Relaxed structures from a DFT study of the aqueous cleavage of the Ga-O bond of Ga(OH)2(H2O)-OIn(OH)2(H2O) (a cluster model of an oxide of In, Ga, Zn or Sn, such as IGZO or ITO) by HF; 3 further explicit waters

They can include metastable forms and fragments. Learned potentials proposed many of the starting structures.

The reactants' complex (1 F, 1 Ga, 15 H, 1 In and 10 O atoms, singlet), relaxed in B3LYP-D4 in a continuum of water:
28
pbc="F F F"
O 1.558 2.488 0.864
In 0.314 0.916 0.352
O 0.567 -0.281 2.242
O -1.493 1.835 1.325
O 1.832 -0.349 -0.611
Ga 1.939 -2.229 -0.304
O 1.829 -2.451 1.547
O 0.289 -2.69 -1.031
O -1.163 -0.611 -0.303
F -2.298 0.679 -2.228
O -3.528 1.955 -0.339
O 3.473 -2.979 -0.976
O -0.174 1.895 -1.621
H 1.997 2.291 1.705
H 1.063 -1.151 2.065
H -2.3 1.895 0.72
H -1.312 2.74 1.627
H 2.695 -2.554 1.97
H -0.017 -3.563 -0.745
H -0.706 -1.453 -0.61
H -1.675 -0.248 -1.084
H -0.279 -0.525 2.65
H -4.294 1.445 -0.037
H -3.153 1.447 -1.114
H 3.495 -2.943 -1.944
H 2.697 0.091 -0.597
H -1.039 1.497 -1.974
H -0.315 2.852 -1.548

The products' complex (1 F, 1 Ga, 15 H, 1 In and 10 O atoms, singlet), relaxed in B3LYP-D4 in a continuum of water:
28
pbc="F F F"
O 2.107 -1.911 1.072
In 1.121 -0.38 0.049
O 0.305 0.496 1.96
O 1.603 -1.244 -2.043
O -0.184 0.992 -1.14
Ga -3.14 0.588 0.914
O -2.765 0.926 -0.87
O -1.991 1.716 1.839
O -0.641 -1.766 -0.125
F -4.879 0.971 1.331
O 3.389 0.649 -2.652
O -2.796 -1.215 1.219
O 2.579 1.131 -0.199
H 3.053 -1.706 1.114
H 0.211 -0.184 2.646
H 2.034 -2.112 -1.98
H 2.282 -0.631 -2.445
H -3.169 0.279 -1.468
H -2.312 1.939 2.726
H -0.385 -2.685 0.054
H -1.458 -1.58 0.449
H -0.584 0.985 1.929
H 0.054 1.921 -0.998
H 3.157 0.945 -1.716
H -2.742 -1.429 2.163
H -1.195 0.941 -1.048
H 3.066 1.35 -3.237
H 3.283 1.013 0.457

An intermediate (1 F, 1 Ga, 15 H, 1 In and 10 O atoms, singlet), relaxed in B3LYP-D4 in a continuum of water:
28
pbc="F F F"
O 0.557 3.05 -1.818
In -0.091 1.383 -0.757
O -0.669 2.339 1.045
O -2.175 1.555 -1.766
O -0.993 -0.424 0.098
Ga -0.298 -1.339 1.639
O 1.549 -1.021 1.83
O -0.618 0.426 2.71
O 1.957 0.776 0.008
F -0.032 -2.939 0.56
O 1.193 -2.396 -1.699
O -1.395 -2.186 2.872
O 0.45 0.014 -2.491
H 0.997 2.763 -2.632
H -0.074 3.074 1.253
H -2.416 2.471 -1.985
H -2.898 1.222 -1.208
H 2.045 -1.807 1.557
H -1.469 0.405 3.175
H 1.876 0.083 0.752
H 2.428 1.533 0.392
H -0.64 1.261 2.094
H 0.76 -2.622 -0.834
H 2.146 -2.409 -1.519
H -1.481 -3.122 2.639
H -1.151 -1.071 -0.607
H 0.724 -0.909 -2.195
H -0.283 -0.11 -3.115
